Relaxed crystal structures

SbOF (Pnma), relaxed in r2SCAN+rVV10:
{"group": "Pnma", "cell": {"a": 9.617, "b": 4.046, "c": 5.556}, "sites": [["Sb", "4c", 0.0745, 0.25, 0.2048], ["O", "4c", 0.9831, 0.25, 0.8791], ["F", "4c", 0.9022, 0.25, 0.3935]]}

TiOF2 (Cc), relaxed in r2SCAN+rVV10:
{"group": "Ia", "cell": {"a": 7.289, "b": 5.182, "c": 5.383, "beta": 86.47}, "sites": [["Ti", "4a", 0.012, 0.0088, 0], ["O", "4a", 0.235, 0.0907, 0.0005], ["F", "4a", 0.9355, 0.1964, 0.3034], ["F", "4a", 0.0368, 0.6941, 0.1939]]}

TaO2F (Cc), relaxed in r2SCAN+rVV10:
{"group": "Cc", "cell": {"a": 9.058, "b": 5.401, "c": 5.51, "beta": 124.73}, "sites": [["Ta", "4a", 0, 0.2212, 0], ["O", "4a", 0.0387, 0.0518, 0.7455], ["O", "4a", 0.2445, 0.3286, 0.2661], ["F", "4a", 0.4516, 0.0426, 0.7559]]}

WO2F2 (Fmm2), relaxed in r2SCAN+rVV10:
{"group": "Fmm2", "cell": {"a": 5.442, "b": 8.324, "c": 5.485}, "sites": [["W", "4a", 0, 0, 0], ["O", "8d", 0.2486, 0, 0.2031], ["F", "8c", 0, 0.218, 0.9289]]}

MoO2F2 (Cmcm), relaxed in r2SCAN+rVV10:
{"group": "Cmcm", "cell": {"a": 5.517, "b": 5.594, "c": 8.182}, "sites": [["Mo", "4c", 0, 0.3337, 0.25], ["O", "8g", 0.2439, 0.5231, 0.25], ["F", "8f", 0, 0.2456, 0.0318]]}

WO2F2 (Cmcm), relaxed in LDA:
{"group": "Cmcm", "cell": {"a": 5.392, "b": 5.408, "c": 8.341}, "sites": [["W", "4c", 0, 0.311, 0.25], ["O", "8g", 0.2499, 0.5212, 0.25], ["F", "8f", 0, 0.2472, 0.0324]]}

NbO2F (Cc), relaxed in r2SCAN+rVV10:
{"group": "Ia", "cell": {"a": 7.845, "b": 5.174, "c": 5.468, "beta": 87.27}, "sites": [["Nb", "4a", 0, -0.0071, 0.03], ["F", "4a", 0.2504, 0.1107, -0.0017], ["O", "4a", 0.9527, 0.215, 0.2801], ["O", "4a", 0.0501, 0.7051, 0.2032]]}

NbO2F (P21), relaxed in r2SCAN+rVV10:
{"group": "P2_1", "cell": {"a": 5.508, "b": 5.535, "c": 3.789, "beta": 90.41}, "sites": [["Nb", "2a", 0.2268, 0.005, 0.0189], ["O", "2a", 0.0437, 0.2908, 0.0021], ["O", "2a", 0.2804, -0.0104, 0.503], ["F", "2a", 0.5499, 0.1947, -0.0003]]}

NbO2F (P-6m2), relaxed in r2SCAN+rVV10:
{"group": "P-6m2", "cell": {"a": 7.722, "c": 3.769}, "sites": [["Nb", "3j", 0.1581, 0.8419, 0], ["O", "3j", 0.8839, 0.1161, 0], ["O", "3k", 0.1826, 0.8174, 0.5], ["F", "3j", 0.4576, 0.5424, 0]]}

WO2F2 (Cc), relaxed in r2SCAN+rVV10:
{"group": "Cc", "cell": {"a": 3.929, "b": 14.108, "c": 5.175, "beta": 89.51}, "sites": [["W", "4a", 0.05, 0.0933, 0.235], ["O", "4a", -0.0105, 0.0185, 0.945], ["O", "4a", 0.4914, 0.0944, 0.2385], ["F", "4a", -0.031, 0.1573, 0.5441], ["F", "4a", -0.024, 0.2052, 0.0608]]}

TiOF2 (Cmcm), relaxed in r2SCAN+rVV10:
{"group": "Cmcm", "cell": {"a": 3.9, "b": 12.772, "c": 3.693}, "sites": [["Ti", "4c", 0, 0.0986, 0.25], ["O", "4c", 0, 0.9345, 0.25], ["F", "4c", 0, 0.5928, 0.25], ["F", "4c", 0, 0.2363, 0.25]]}

Ti3O4F4 (P-4m2), relaxed in r2SCAN:
{"group": "P-4m2", "cell": {"a": 3.821, "c": 8.777}, "sites": [["Ti", "1a", 0, 0, 0], ["Ti", "2g", 0, 0.5, 0.2712], ["O", "2g", 0, 0.5, 0.0422], ["O", "2e", 0, 0, 0.2278], ["F", "2f", 0.5, 0.5, 0.2679], ["F", "2g", 0, 0.5, 0.4723]]}

TiOF2 (C2/m), relaxed in r2SCAN:
{"group": "C2/m", "cell": {"a": 8.795, "b": 3.814, "c": 5.621, "beta": 104.69}, "sites": [["Ti", "4i", 0.8349, 0, 0.1892], ["O", "4i", 0.6801, 0, 0.872], ["F", "2a", 0, 0, 0], ["F", "2c", 0, 0, 0.5], ["F", "4i", 0.6855, 0, 0.3479]]}

VO2F (P21/m), relaxed in r2SCAN+rVV10:
{"group": "P2_1/m", "cell": {"a": 4.197, "b": 3.554, "c": 6.655, "beta": 108.78}, "sites": [["V", "2e", 0.9834, 0.25, 0.1844], ["O", "2e", 0.6093, 0.25, 0.1849], ["O", "2e", 0.9388, 0.25, 0.8749], ["F", "2e", 0.2234, 0.25, 0.4499]]}

VO2F (C2/m), relaxed in r2SCAN:
{"group": "C2/m", "cell": {"a": 9.346, "b": 3.572, "c": 6.604, "beta": 108.81}, "sites": [["V", "4i", 0.7976, 0, 0.8461], ["O", "4i", 0.6748, 0, 0.6219], ["O", "4i", 0.6903, 0, 0.0612], ["F", "4i", 0.9712, 0, 0.7938]]}

TiOF2 (C2/m), relaxed in r2SCAN:
{"group": "C2/m", "cell": {"a": 9.468, "b": 3.754, "c": 6.274, "beta": 112.74}, "sites": [["Ti", "4i", 0.8124, 0, 0.8683], ["F", "4i", 0.6728, 0, 0.588], ["O", "4i", 0.693, 0, 0.0671], ["F", "4i", 0.9894, 0, 0.8037]]}
